Relaxed structures: amorphous SiO2/HfO2 with an oxide layer of 75% Ra and 25% Zr

Each slab has the added oxide between SiO2 below and HfO2 above. Learned potentials melted, quenched and relaxed it. DFT then relaxed only its middle, for up to 12 steps.

A slab (Hf24O106Ra6Si24Zr2), relaxed in r2SCAN:
162
Lattice="10.5 0 0 0 10.5 0 0 0 30" pbc="T T F"
O 4.412 6.795 5.338
O 7.144 5.593 5.439
O 6.762 8.245 5.477
O 9.366 8.758 5.486
O 7.743 0.365 5.672
O 1.712 7.989 5.668
O 9.973 4.476 5.92
O 1.966 5.513 5.874
Si 6.051 6.814 5.853
Si 2.872 6.86 6.059
Si 7.913 9.271 6.067
O 7.751 3.126 6.217
Si 8.308 4.665 6.243
O 5.55 1.588 6.348
Si 0.274 8.526 6.306
Si 7.18 1.645 6.547
Si 0.908 4.649 6.78
O 0.64 10.018 6.797
O 3.124 0.401 6.898
O 1.903 3.441 7.303
Si 4.538 0.977 7.466
O 5.881 6.712 7.465
O 10.245 7.582 7.506
O 8.402 5.485 7.64
O 3.268 7.054 7.636
O 7.734 9.245 7.715
Si 1.796 0.036 7.768
O 4.245 4.676 7.841
O 7.498 1.3 8.125
O 0.429 5.288 8.212
Si 4.544 6.226 8.223
Si 3.195 3.532 8.315
Si 9.655 6.299 8.291
O 5.365 10.351 8.316
O 4.045 2.17 8.423
O 1.057 1.199 8.663
Si 6.973 10.341 8.674
O 2.264 9.379 8.814
O 2.442 3.357 9.776
O 4.758 6.466 9.807
O 9.256 6.462 9.856
Si 1.797 1.861 10.013
Si 2.718 9.635 10.331
O 7.072 10.264 10.268
O 2.877 0.746 10.544
O 4.081 8.868 10.663
O 8.765 1.587 10.798
O 9.789 4.014 10.811
Si 8.961 5.394 11.07
Si 4.477 7.379 11.133
O 1.549 9.015 11.22
Si 7.341 1.008 11.288
O 0.802 1.989 11.29
O 7.417 4.976 11.252
O 6.298 2.191 11.532
Si 9.8 2.576 11.531
O 3.311 6.635 11.96
O 5.732 7.613 12.112
O 9.83 9.442 12.323
Zr 6.167 4.025 12.526
O 9.576 5.987 12.452
Si 0.89 9.104 12.671
O 7.552 0.256 12.762
O 4.151 4.28 12.846
O 9.533 2.522 13.134
O 1.527 5.048 13.069
Si 3.123 5.526 13.148
Si 8.577 9.555 13.305
O 0.925 7.613 13.356
Si 0.299 6.096 13.496
O 7.829 8.153 13.535
Si 6.372 7.36 13.59
O 6.574 5.761 13.719
O 1.65 10.037 13.715
Ra 1.586 2.179 14.202
O 6.736 3.111 14.195
Zr 8.117 1.693 14.581
O 3.364 6.129 14.608
O 9.008 10.2 14.714
O 5.681 7.911 14.943
O 10.431 5.974 15.043
Ra 2.233 8.18 15.643
Ra 5.435 5.14 16.016
O 6.957 0.899 16.065
O 9.169 2.291 16.12
O 3.229 3.538 16.495
O 1.719 0.758 16.592
Ra 7.632 8.694 16.565
Ra 4.423 1.154 17.111
Ra 9.301 4.98 17.08
Hf 7.98 1.516 17.749
O 6.66 3.04 18.011
Hf 0.697 1.129 18.134
Hf 2.773 4.326 18.176
O 1.248 5.639 18.229
O 9.396 0.001 18.283
O 4.139 5.794 18.367
O 6.997 6.53 18.398
O 6.599 10.459 18.387
O 9.749 2.673 18.467
O 1.786 2.625 19.023
O 1.212 9.985 19.221
O 4.279 2.957 19.299
O 9.549 6.599 19.372
O 4.171 9.787 19.404
O 7.832 1.716 19.981
Hf 6.257 3.056 19.971
Hf 0.914 6.269 20.113
Hf 7.752 6.575 20.108
Hf 6.063 9.888 20.144
O 7.931 8.792 20.231
Hf 9.697 9.776 20.243
O 7.911 4.396 20.257
Hf 4.251 6.297 20.275
O 2.635 7.518 20.307
Hf 9.392 2.979 20.406
O 2.661 4.883 20.447
Hf 2.628 9.6 20.562
Hf 2.912 2.782 20.746
O 5.561 7.866 20.829
O 10.314 1.121 20.871
O 5.547 1.194 20.94
O 0.168 4.524 20.916
O 5.448 4.744 20.928
O 0.309 8.238 20.931
O 2.505 0.977 21.18
O 9.332 2.85 22.517
O 4.078 2.851 22.541
O 9.331 6.349 22.517
O 4.077 6.35 22.54
O 4.077 9.85 22.541
O 9.331 9.849 22.517
O 1.36 2.843 22.726
O 6.605 2.852 22.724
O 1.359 6.345 22.724
O 6.604 6.35 22.725
O 1.36 9.846 22.726
O 6.603 9.851 22.727
Hf 0.246 1.095 23.005
Hf 5.49 1.101 23.022
Hf 0.245 4.594 23.002
Hf 5.49 4.6 23.023
Hf 0.245 8.095 23.002
Hf 5.49 8.099 23.022
Hf 2.825 2.844 24.124
Hf 8.082 2.849 24.105
Hf 2.824 6.344 24.122
Hf 8.082 6.348 24.104
Hf 2.826 9.844 24.124
Hf 8.081 9.849 24.105
O 1.677 1.094 24.545
O 4.12 1.098 24.497
O 6.934 1.102 24.539
O 9.373 1.099 24.472
O 1.678 4.595 24.54
O 4.121 4.598 24.498
O 6.936 4.601 24.541
O 9.376 4.596 24.473
O 1.677 8.094 24.54
O 4.121 8.096 24.497
O 6.936 8.099 24.539
O 9.375 8.1 24.471

A slab (Hf24O106Ra6Si24Zr2), relaxed in r2SCAN:
162
Lattice="10.5 0 0 0 10.5 0 0 0 30" pbc="T T F"
O 4.008 6.889 5.337
O 0.987 2.714 5.475
O 1.86 5.415 5.463
O 1.375 8.033 5.521
O 0.278 0.039 5.668
O 5.607 4.732 5.707
O 6.736 7.254 5.722
Si 2.464 6.873 5.934
O 9.162 8.438 5.875
Si 5.41 6.345 6.031
O 5.872 1.86 6.058
Si 0.933 4.253 6.096
O 9.908 4.815 6.202
Si 0.179 8.973 6.174
Si 1.073 1.298 6.327
O 6.916 9.828 6.321
O 2.594 0.757 6.548
Si 6.163 3.413 6.524
O 7.766 3.491 6.543
Si 7.649 8.38 6.513
Si 6.219 0.589 7.055
Si 8.824 4.387 7.343
O 1.383 4.031 7.626
O 5.21 6.527 7.63
O 2.664 7.051 7.554
O 4.829 0.07 7.751
O 0.377 8.959 7.772
O 0.527 1.597 7.856
Si 3.307 0.58 8.003
O 5.564 3.476 8.025
O 8.032 5.595 8.023
O 7.77 8.082 8.123
O 7.292 1.156 8.167
Si 3.836 6.4 8.481
O 3.392 2.081 8.625
Si 0.557 3.048 8.605
O 9.531 3.603 8.583
O 3.46 4.846 8.603
Si 4.21 3.451 8.889
O 2.446 10.055 8.965
Si 7.707 6.754 9.053
Si 0.929 9.502 9.218
Si 7.356 1.226 9.8
O 3.961 7.271 9.826
O 1.28 3.101 10.029
O 6.427 6.55 10.026
O 0.394 0.265 10.06
O 8.954 6.681 10.073
O 6.9 2.681 10.245
O 6.365 0.049 10.333
O 0.425 8.327 10.274
O 4.595 3.609 10.486
O 8.683 1.038 10.714
Si 5.169 7.088 10.916
Si 9.517 7.888 10.997
O 8.212 8.88 11.133
O 9.892 4.302 11.28
Si 10.086 0.616 11.4
Si 5.928 3.28 11.389
Si 0.704 3.417 11.507
Si 6.796 9.585 11.56
O 5.653 8.436 11.672
O 4.547 6.146 12.044
O 0.252 1.951 12.092
O 6.788 4.468 12.082
O 9.72 7.143 12.415
O 5.459 2.172 12.485
O 1.741 4.093 12.54
Zr 8.652 5.199 12.455
O 10.149 10.009 12.57
O 6.809 10.421 12.958
Zr 2.876 5.753 13.05
O 2.031 7.515 13.383
Si 5.718 1.023 13.625
Hf 0.365 8.502 13.867
O 9.205 4.346 14.004
O 4.439 0.273 14.178
Ra 0.39 2.077 14.804
O 3.599 5.631 14.764
O 6.422 1.848 14.858
O 9.802 7.503 15.105
O 1.157 9.738 15.189
Ra 3.782 8.589 15.288
O 8.764 1.491 16.055
Si 7.205 1.739 16.291
Ra 3.957 3.805 16.538
Ra 9.076 5.187 16.49
Ra 8.716 9.19 16.698
O 1.201 3.702 16.828
O 6.628 0.45 17.147
O 6.847 3.135 17.11
O 7.246 7.065 17.302
Ra 1.57 0.039 17.916
O 2.944 8.319 18.527
O 2.733 2.246 18.58
O 10.438 2.015 18.74
O 2.616 5.345 18.738
O 0.078 8.444 18.715
Hf 1.263 3.604 18.793
O 5.238 5.2 18.777
O 0.046 5.464 18.846
O 5.165 1.824 18.909
O 5.678 8.802 19.001
Hf 6.403 3.474 19.119
Hf 6.558 6.842 19.075
Hf 6.449 0.225 19.194
Hf 1.552 7.014 19.201
O 7.784 4.924 19.355
O 8.366 10.156 19.489
O 7.562 2.021 19.89
O 8.177 7.271 20.234
Hf 4.02 8.775 20.324
O 2.938 10.498 20.256
Hf 9.453 1.668 20.363
Hf 3.726 1.851 20.371
Hf 3.873 5.255 20.435
Hf 9.356 5.461 20.437
Hf 9.532 8.797 20.388
O 2.642 3.611 20.672
O 10.241 3.579 20.814
O 5.301 6.953 20.848
O 2.787 7.062 20.758
O 0.036 0.034 20.914
O 5.388 0.05 20.915
O 5.274 3.593 20.87
O 0.169 7.047 20.91
O 4.12 1.797 22.55
O 9.37 1.801 22.538
O 4.12 5.296 22.55
O 9.374 5.303 22.535
O 9.37 8.811 22.536
O 4.116 8.804 22.55
O 1.402 1.802 22.741
O 6.648 1.799 22.744
O 1.402 5.299 22.738
O 6.648 5.302 22.736
O 1.399 8.803 22.743
O 6.646 8.802 22.737
Hf 0.286 0.053 23.023
Hf 5.532 0.05 23.033
Hf 0.287 3.549 23.021
Hf 5.535 3.55 23.03
Hf 0.289 7.051 23.019
Hf 5.534 7.051 23.03
Hf 2.872 1.798 24.136
Hf 8.126 1.799 24.126
Hf 2.871 5.296 24.134
Hf 8.124 5.302 24.12
Hf 2.87 8.8 24.136
Hf 8.123 8.802 24.122
O 4.168 0.049 24.511
O 9.419 0.053 24.499
O 4.168 3.546 24.506
O 9.419 3.552 24.491
O 4.169 7.049 24.506
O 6.98 7.052 24.55
O 9.421 7.054 24.488
O 6.978 0.048 24.555
O 1.724 0.051 24.557
O 1.724 3.551 24.557
O 6.979 3.554 24.551
O 1.726 7.048 24.552

A slab (Hf24O106Ra6Si24Zr2), relaxed in r2SCAN:
162
Lattice="10.5 0 0 0 10.5 0 0 0 30" pbc="T T F"
O 7.545 0.778 5.322
O 10.329 0.141 5.438
O 1.851 8.677 5.55
O 4.796 1.503 5.666
O 2.276 0.732 5.816
O 6.737 3.185 5.834
O 2.401 5.958 5.768
O 8.548 8.969 6.046
Si 8.825 0.057 6.051
Si 6.364 1.635 6.079
O 4.416 7.71 6.051
Si 1.202 10.078 6.144
O 6.147 5.694 6.246
Si 2.773 7.508 6.204
O 2.776 3.269 6.326
Si 3.366 1.736 6.433
Si 2.027 4.667 6.736
O 0.393 4.509 6.782
Si 6.69 4.343 6.947
O 9.346 6.672 6.987
Si 5.548 6.995 7.008
Si 8.456 7.984 7.311
O 8.212 4.478 7.489
O 6.854 7.806 7.52
O 8.913 0.657 7.583
Si 9.656 5.201 7.598
O 6.475 1.238 7.662
O 0.888 9.844 7.734
O 2.497 7.604 7.803
O 3.584 1.217 7.949
O 5.593 3.934 8.089
O 2.55 5.073 8.224
O 4.798 6.534 8.368
Si 7.773 1.135 8.645
O 9.142 8.653 8.616
Si 3.217 6.475 8.714
Si 0.05 9.358 9.036
O 10.115 5.268 9.145
Si 3.973 1.076 9.532
O 8.254 2.538 9.452
Si 5.486 3.67 9.685
O 7.475 0.142 9.837
O 10.404 0.184 9.928
O 5.258 2.066 9.921
O 0.706 8.304 10.062
O 4.127 10.016 10.17
O 3.042 6.691 10.28
O 2.801 1.736 10.435
O 4.256 4.415 10.435
O 6.804 4.409 10.359
Si 9.71 5.73 10.623
O 8.331 6.637 10.636
O 5.592 6.637 10.811
Si 8.588 2.972 11
Si 4.173 5.887 11.134
Si 6.965 5.869 11.132
Si 10.429 0.717 11.426
O 9.984 2.232 11.393
O 9.187 4.452 11.44
O 0.535 6.249 11.439
Si 0.988 7.843 11.576
Si 3.808 9.348 11.709
Si 2.692 1.498 12.05
O 2.398 8.543 11.955
Ra 6.784 0.062 12.222
O 1.333 0.616 12.172
O 7.566 2.687 12.239
O 3.774 0.309 12.516
O 4.911 8.519 12.517
O 9.48 10.385 12.451
O 6.884 5.688 12.735
O 3.721 5.867 12.65
O 0.028 8.148 12.874
O 2.797 2.694 13.031
Si 9.987 9.44 13.722
Ra 1.374 4.569 13.821
Zr 7.405 4.018 13.902
Zr 4.982 6.658 14.117
O 8.666 9.501 14.678
O 0.61 9.977 14.739
O 6.136 2.873 14.809
O 9.099 4.192 14.876
O 3.747 5.343 15.208
O 6.336 5.456 15.162
Ra 3.266 10.448 15.274
O 4.606 7.979 15.424
O 0.442 1.892 15.949
Hf 4.956 3.985 16.012
Hf 9.583 0.423 16.057
O 3.575 2.565 16.102
O 8.389 1.901 16.58
O 0.988 4.364 16.574
Hf 9.6 3.511 16.711
Hf 1.936 2.664 17.235
Ra 6.956 6.962 17.399
Ra 2.863 6.681 17.451
O 9.856 10.221 17.797
O 2.413 0.66 17.856
O 5.194 4.718 17.885
O 8.81 4.748 18.047
O 0.278 2.423 18.675
O 2.804 3.607 18.725
O 9.034 7.553 18.741
O 4.834 9.496 18.706
Hf 0.655 0.21 19.218
O 1.208 6.008 19.302
O 1.532 8.906 19.256
Hf 3.785 0.567 19.406
Hf 9.798 5.812 19.509
O 5.094 2.06 19.57
Hf 4.849 4.016 19.854
O 6.773 7.387 20.064
Ra 7.937 2.094 20.222
O 3.613 7.125 20.153
O 2.018 1.415 20.32
Hf 1.549 3.364 20.361
Hf 5.126 8.455 20.433
Hf 8.481 8.498 20.462
Hf 1.678 7.561 20.63
O 6.534 4.388 20.729
O 9.913 10.113 20.702
O 10.257 4.293 20.831
O 6.862 9.821 20.892
O 3.196 4.428 20.976
O 10.105 7.202 20.994
O 3.537 9.832 20.953
O 1.485 8.517 22.548
O 4.994 8.515 22.548
O 8.504 8.517 22.548
O 1.492 3.265 22.556
O 4.993 3.265 22.553
O 8.496 3.267 22.551
O 1.492 0.544 22.743
O 4.994 0.54 22.744
O 8.495 0.543 22.74
O 1.491 5.791 22.744
O 4.992 5.79 22.745
O 8.493 5.793 22.74
Hf 3.24 4.676 23.038
Hf 6.743 4.677 23.035
Hf 10.241 4.674 23.036
Hf 3.241 9.929 23.032
Hf 6.746 9.928 23.03
Hf 10.243 9.925 23.034
Hf 1.492 2.01 24.138
Hf 4.994 2.012 24.135
Hf 8.495 2.01 24.134
Hf 1.49 7.264 24.133
Hf 4.993 7.263 24.132
Hf 8.495 7.263 24.131
O 3.243 3.305 24.511
O 6.745 3.305 24.506
O 10.239 3.303 24.51
O 3.239 8.556 24.5
O 6.746 8.555 24.5
O 10.244 8.554 24.511
O 3.243 0.864 24.559
O 6.744 0.863 24.558
O 10.243 0.859 24.561
O 3.241 6.116 24.56
O 6.743 6.115 24.559
O 10.24 6.111 24.561

A slab (Hf24O106Ra6Si24Zr2), relaxed in r2SCAN:
162
Lattice="10.5 0 0 0 10.5 0 0 0 30" pbc="T T F"
O 3.939 5.173 5.338
O 6.318 6.711 5.315
O 8.316 8.392 5.494
O 9.181 1.003 5.635
O 1.421 1.264 5.569
O 1.202 4.577 5.633
O 3.978 0.631 5.77
O 8.992 4.563 5.832
O 10.44 6.802 5.841
O 5.67 9.144 5.802
O 0.269 9.429 5.77
O 6.534 1.057 5.994
Si 5.37 5.598 6.007
Si 6.825 8.054 6.076
Si 0.126 0.5 6.152
O 6.305 4.277 6.163
Si 2.709 4.539 6.226
Si 9.786 8.22 6.2
Si 10.389 5.257 6.314
Si 5.329 0.082 6.444
Si 2.78 1.459 6.438
O 3.137 3.019 6.523
Si 7.97 1.132 6.717
Si 7.769 4.099 6.822
O 8.038 2.604 7.352
O 4.993 6.322 7.407
O 2.613 5.385 7.61
O 7.034 8.044 7.705
O 0.086 0.824 7.765
O 9.595 8.329 7.815
O 8.042 10.459 7.828
O 2.591 0.856 7.939
O 10.423 5.112 7.949
O 5.168 0.045 8.067
O 7.86 4.992 8.171
Si 8.206 8.943 8.394
Si 3.793 6.082 8.45
Si 1.27 0.757 8.866
Si 9.235 4.966 9.041
O 3.495 7.44 9.29
O 4.031 4.953 9.637
Si 5.046 0.319 9.658
O 1.261 9.88 9.681
O 1.359 1.987 9.889
O 9.489 3.711 10.015
O 9.083 6.263 10.027
O 8.378 9 9.993
O 3.947 1.413 10.114
O 6.499 0.83 10.194
O 4.631 9.457 10.403
Si 3.814 8.106 10.746
Si 2.615 1.857 10.923
Si 3.427 4.755 11.159
Si 1.464 9.769 11.275
O 6.856 6.112 11.515
Si 8.435 6.219 11.511
O 2.424 8.521 11.545
Si 8.9 9.129 11.505
O 2.935 3.233 11.618
Si 9.371 3.426 11.636
O 2.309 5.764 11.592
Si 7.104 1.161 11.662
O 8.01 2.482 11.712
O 4.694 7.365 11.848
O 2.144 0.611 11.921
O 10.464 9.528 11.865
O 4.749 4.773 12.133
O 8.818 7.666 12.223
O 8.04 10.335 12.169
O 9.088 4.957 12.296
O 0.033 2.756 12.43
Si 5.555 6.139 12.5
O 5.953 1.214 12.762
Ra 1.018 6.779 13.574
O 5.766 6.173 14.061
Ra 10.242 0.885 14.223
Zr 6.16 0.217 14.53
Ra 3.826 3.658 14.58
O 4.821 9.282 14.893
O 1.607 9.275 14.981
Zr 3.216 0.054 15.432
O 7.851 0.248 15.418
O 4.883 1.374 15.409
O 2.087 1.788 15.398
O 2.381 5.744 15.493
Ra 4.891 6.969 16.359
O 0.331 0.471 16.917
O 10.313 7.291 16.878
Hf 1.152 8.93 16.986
O 2.931 3.783 17.243
O 2.955 10.074 17.243
Hf 1.354 2.233 17.34
O 0.22 3.983 17.36
Hf 1.743 5.549 17.372
O 2.447 7.518 17.54
Ra 8.45 0.523 18.052
O 5.431 5.038 18.653
Hf 9.449 7.299 18.717
O 0.19 8.997 18.829
O 2.503 1.946 18.919
O 7.874 8.516 18.927
O 5.331 2.086 18.963
O 10.434 2.169 19.114
O 2.88 5.433 19.132
O 8.242 5.68 19.069
Hf 3.885 3.551 19.163
O 0.329 5.792 19.234
Hf 9.557 4.024 19.338
Ra 4.233 9.332 19.517
O 7.757 3.382 20.069
Hf 6.513 5.258 20.195
O 7.399 0.151 20.513
O 2.215 0.028 20.565
Hf 1.293 1.835 20.637
Hf 6.258 1.875 20.674
Hf 1.683 5.49 20.73
O 6.219 7.296 20.749
Hf 0.876 9.123 20.721
O 2.518 3.578 20.829
O 2.055 7.48 20.868
O 5.214 3.828 21.041
O 9.54 7.786 20.958
Hf 7.64 8.746 20.957
O 10.441 4.001 21.099
O 10.281 0.347 21.213
O 4.9 0.541 21.261
O 0.996 2.11 22.788
O 6.247 2.111 22.79
O 0.997 5.619 22.785
O 6.247 5.615 22.789
O 0.998 9.117 22.786
O 6.247 9.116 22.789
O 3.719 2.12 22.983
O 8.969 2.121 22.983
O 3.72 5.619 22.984
O 8.968 5.62 22.982
O 3.719 9.119 22.982
O 8.971 9.118 22.983
Hf 4.835 0.369 23.272
Hf 10.085 0.369 23.27
Hf 4.834 3.87 23.276
Hf 10.082 3.871 23.272
Hf 4.835 7.37 23.273
Hf 10.085 7.369 23.27
Hf 2.249 2.116 24.372
Hf 7.499 2.117 24.374
Hf 2.248 5.618 24.371
Hf 7.5 5.618 24.374
Hf 2.249 9.118 24.372
Hf 7.501 9.117 24.373
O 0.956 0.369 24.744
O 6.207 0.37 24.745
O 0.956 3.87 24.741
O 6.206 3.868 24.747
O 0.955 7.371 24.744
O 6.206 7.372 24.745
O 3.396 0.368 24.796
O 8.648 0.368 24.796
O 3.397 3.868 24.799
O 8.647 3.87 24.799
O 3.397 7.368 24.797
O 8.648 7.367 24.798

A slab (Hf24O106Ra6Si24Zr2), relaxed in r2SCAN:
162
Lattice="10.5 0 0 0 10.5 0 0 0 30" pbc="T T F"
O 1.486 5.811 5.193
O 2.027 2.975 5.449
O 1.448 0.438 5.487
O 0.643 8.482 5.549
O 9.312 0.175 5.867
O 3.98 1.221 5.864
O 10.128 4.132 5.946
Si 1.259 4.335 5.906
O 6.756 0.891 6.03
Si 1.515 7.2 6.102
O 5.111 9.277 6.11
Si 0.287 9.986 6.109
Si 2.407 1.551 6.182
O 3.102 7.544 6.316
Si 5.26 0.381 6.435
Si 8.188 0.898 6.842
Si 4.492 8.036 6.994
O 7.865 5.227 7.122
O 8.543 2.497 7.168
Si 9.067 4.085 7.201
O 5.612 6.841 7.189
O 1.867 4.511 7.409
O 0.76 6.857 7.508
O 0.387 9.993 7.732
O 2.063 1.444 7.813
O 5.217 0.581 8.035
Si 6.961 6.324 7.988
O 8.077 10.421 8.187
Si 0.943 5.465 8.329
O 7.754 7.709 8.421
O 10.018 4.666 8.452
O 4.125 8.691 8.45
Si 0.948 0.635 8.733
Si 7.722 9.16 9.117
Si 4.861 9.972 9.143
O 10.302 1.632 9.253
O 6.493 5.566 9.33
O 1.597 5.749 9.777
O 6.256 9.4 9.756
O 1.625 10.483 10.026
O 8.807 9.113 10.271
O 4.144 0.066 10.448
O 8.452 2.982 10.465
O 4.136 5.778 10.465
Si 9.893 2.263 10.68
Si 5.674 5.368 10.703
Si 2.614 5.838 11.034
Si 2.719 0.321 11.159
O 0.517 3.277 11.205
O 5.971 3.804 11.158
O 2.665 1.847 11.661
Si 7.428 3.287 11.675
O 9.75 1.137 11.85
Si 9.126 8.644 11.767
O 0.216 8.757 11.803
O 6.251 6.312 11.892
O 2.327 7.165 11.931
O 2.524 4.566 12.036
O 8.702 7.118 12.091
Si 1.778 3.116 12.245
O 2.539 9.78 12.408
O 7.379 1.904 12.586
O 8.016 4.508 12.595
Si 1.549 8.441 12.661
O 8.279 9.701 12.729
Si 7.625 6.117 12.819
Si 8.623 0.809 12.991
O 1.488 2.934 13.775
Ra 5.504 8.725 13.928
O 1.168 8.293 14.175
O 7.37 6.467 14.318
O 9.018 0.99 14.508
Ra 1.557 5.644 14.953
O 3.718 7.388 15.146
Ra 1.362 0.68 15.166
Ra 6.999 3.168 15.201
O 5.788 0.635 15.655
O 9.57 4.468 15.855
O 6.127 8.21 16.378
O 5.354 5.322 16.561
O 3.31 2.286 16.939
Hf 4.487 7.224 16.867
Ra 8.141 9.921 16.881
O 0.602 2.539 16.979
Si 9.815 3.509 17.116
Ra 7.85 6.171 17.212
Zr 4.717 0.777 17.262
O 2.875 5.644 17.301
O 3.372 9.736 17.289
O 8.435 2.646 17.368
Hf 4.259 4.059 17.669
O 5.8 2.707 17.761
O 0.918 0.239 18.536
O 10.041 4.416 18.466
Zr 1.812 2.11 18.609
O 6.097 0.377 18.778
O 3.646 7.619 18.847
O 1.237 7.638 18.946
O 8.691 0.659 19.099
Hf 7.367 2.163 19.114
O 2.644 3.859 19.111
O 6.242 7.507 19.063
O 9.028 7.806 19.07
Hf 2.348 9.392 19.129
O 4.885 4.967 19.33
Hf 2.37 5.887 19.329
O 3.439 0.918 19.412
O 7.63 4.177 19.714
O 0.569 2.417 20.211
Hf 9.71 4.219 20.446
Hf 10.072 0.585 20.479
O 0.73 5.676 20.52
Hf 4.758 7.58 20.544
Hf 10.443 7.652 20.505
Hf 7.56 7.793 20.482
Hf 5.086 0.381 20.57
O 5.859 2.293 20.668
O 0.885 9.481 20.72
Hf 5.95 4.406 20.829
O 3.571 9.343 20.908
O 6.108 9.213 20.994
O 8.712 2.383 21.05
O 8.828 6.137 21.082
O 3.37 6.155 21.084
O 8.837 9.336 21.125
O 6.242 6.286 21.295
O 4.722 0.714 22.698
O 9.969 0.724 22.686
O 4.726 4.217 22.696
O 9.971 4.221 22.69
O 4.726 7.709 22.701
O 9.973 7.718 22.691
O 2.195 0.71 22.882
O 7.441 0.724 22.89
O 2.196 4.209 22.884
O 7.444 4.226 22.895
O 2.2 7.708 22.889
O 7.444 7.721 22.893
Hf 3.312 2.461 23.175
Hf 8.557 2.474 23.175
Hf 3.314 5.957 23.179
Hf 8.559 5.973 23.179
Hf 3.312 9.46 23.18
Hf 8.557 9.473 23.173
Hf 0.722 0.712 24.27
Hf 5.973 0.719 24.284
Hf 0.723 4.21 24.273
Hf 5.973 4.219 24.285
Hf 0.724 7.71 24.274
Hf 5.975 7.717 24.288
O 9.929 2.469 24.646
O 9.926 9.473 24.644
O 1.871 2.458 24.697
O 4.679 2.469 24.652
O 7.122 2.471 24.706
O 1.868 5.957 24.698
O 4.676 5.961 24.661
O 7.121 5.973 24.711
O 9.927 5.968 24.652
O 1.867 9.459 24.697
O 4.676 9.466 24.659
O 7.119 9.471 24.703

A slab (Hf24O106Ra6Si24Zr2), relaxed in r2SCAN:
162
Lattice="10.5 0 0 0 10.5 0 0 0 30" pbc="T T F"
O 3.78 10.468 5.25
O 1.109 0.936 5.329
O 9.047 0.356 5.539
O 6.567 9.819 5.509
O 8.426 7.992 5.667
Si 2.573 0.771 6.01
Si 8.095 9.594 6.041
Si 10.237 1.318 6.164
O 10.096 2.97 6.174
O 6.473 6.124 6.166
Si 5.128 10.182 6.174
O 3.135 2.263 6.348
O 8.878 5.301 6.413
Si 7.968 6.648 6.523
O 5.051 3.951 6.693
O 5.435 1.147 6.856
Si 4.541 2.48 7.144
Si 9.962 4.317 7.136
O 4.681 8.892 7.059
Si 5.628 5.337 7.316
O 0.673 5.413 7.415
O 2.347 10.496 7.445
O 10.433 0.871 7.718
O 8.275 9.634 7.654
O 2.32 7.533 7.834
O 4.578 6.407 7.924
O 7.896 7.128 8.092
Si 3.906 7.888 8.073
Si 0.96 6.769 8.309
O 10.276 7.886 8.297
Si 1.273 0.52 8.549
O 6.603 4.826 8.515
O 9.624 3.639 8.583
Si 8.754 8.41 8.605
O 4.354 2.448 8.751
O 1.831 1.896 9.206
O 4.12 8.454 9.565
Si 3.134 2.637 9.801
O 1.117 6.246 9.829
O 1.005 10.033 9.796
O 2.812 4.212 10.002
Si 6.941 5.175 10.051
O 8.583 9.008 10.057
Si 9.432 3.812 10.152
O 8.545 5.161 10.341
O 6.351 6.537 10.592
O 8.58 2.612 10.826
Si 1.605 5.021 10.761
O 0.318 3.998 10.943
O 6.317 4.005 11.021
Si 3.845 8.501 11.154
O 3.451 2.084 11.302
O 2.25 8.386 11.422
Si 1.147 9.565 11.352
Si 7.228 2.829 11.72
O 6.524 8.979 11.695
Si 8.563 8.968 11.681
O 4.223 10.034 11.666
O 6.317 1.552 11.829
O 4.619 7.412 12.038
Si 6.427 7.371 12.002
O 10.283 8.998 11.985
O 8.225 7.433 12.146
O 1.987 5.465 12.219
O 1.776 0.294 12.282
Si 3.357 0.785 12.302
O 8.265 10.271 12.624
Zr 6.188 10.498 13.074
O 7.652 3.446 13.188
Ra 4.223 4.753 13.179
Ra 10.03 5.786 13.518
O 6.369 6.622 13.513
O 4.165 1.049 13.655
O 7.121 1.247 14.575
Si 7.801 2.735 14.69
O 6.229 9.028 14.658
Si 6.852 7.514 14.842
Ra 9.667 10.207 14.773
O 8.451 7.591 15.041
O 9.345 2.718 15.113
O 1.767 5.129 15.108
O 6.836 3.596 15.719
O 1.653 0.144 16.05
O 6.246 6.621 16.091
Ra 1.349 2.723 16.291
O 0.921 7.584 16.53
Hf 2.404 6.154 16.602
O 3.98 4.635 16.785
Ra 5.855 0.632 16.896
Zr 5.985 4.86 17.04
O 3.47 7.868 17.097
O 8.52 0.033 17.2
Hf 1.823 9.215 17.261
Ra 8.797 7.606 17.769
O 7.465 5.169 18.429
O 2.154 5.432 18.429
O 5.433 3.096 18.505
O 0.258 9.506 18.583
O 10.412 2.498 18.715
O 5.682 9.099 18.693
Hf 9.329 0.641 18.822
O 2.655 2.417 18.88
O 10.124 5.574 18.859
O 4.985 5.967 18.856
O 7.892 2.154 19.109
Hf 3.7 4.132 19.091
Hf 4.11 7.904 19.072
O 2.817 9.59 19.068
Hf 8.975 4.002 19.29
O 8.303 10.154 20.114
O 2.428 7.414 20.213
O 7.599 7.439 20.215
Hf 1.259 2.516 20.311
Hf 6.305 2.494 20.318
Hf 1.068 5.858 20.256
Hf 6.476 5.861 20.349
Hf 1.226 9.157 20.381
Hf 6.633 9.246 20.449
O 0.415 0.63 20.7
O 2.365 4.25 20.654
O 5.555 0.658 20.773
O 5.029 4.093 20.817
O 7.621 4.159 20.766
O 10.498 7.626 20.83
O 10.356 4.016 20.853
O 5.135 7.642 20.884
O 1.129 2.361 22.492
O 6.382 2.361 22.498
O 1.132 5.857 22.49
O 6.381 5.862 22.499
O 1.131 9.358 22.492
O 6.385 9.358 22.497
O 3.857 2.363 22.694
O 9.102 2.362 22.686
O 3.855 5.864 22.693
O 9.104 5.864 22.685
O 3.854 9.365 22.694
O 9.106 9.362 22.686
Hf 4.97 0.613 22.985
Hf 10.219 0.613 22.974
Hf 4.971 4.115 22.983
Hf 10.219 4.113 22.972
Hf 4.968 7.615 22.984
Hf 10.22 7.613 22.973
Hf 2.383 2.362 24.078
Hf 7.636 2.36 24.08
Hf 2.382 5.86 24.079
Hf 7.638 5.863 24.08
Hf 2.381 9.361 24.08
Hf 7.638 9.359 24.08
O 1.09 0.612 24.447
O 1.089 4.113 24.446
O 1.089 7.612 24.447
O 3.53 0.613 24.509
O 6.344 0.612 24.455
O 8.785 0.611 24.502
O 3.531 4.113 24.506
O 6.343 4.115 24.455
O 8.784 4.113 24.498
O 3.528 7.613 24.507
O 6.342 7.617 24.454
O 8.786 7.611 24.503
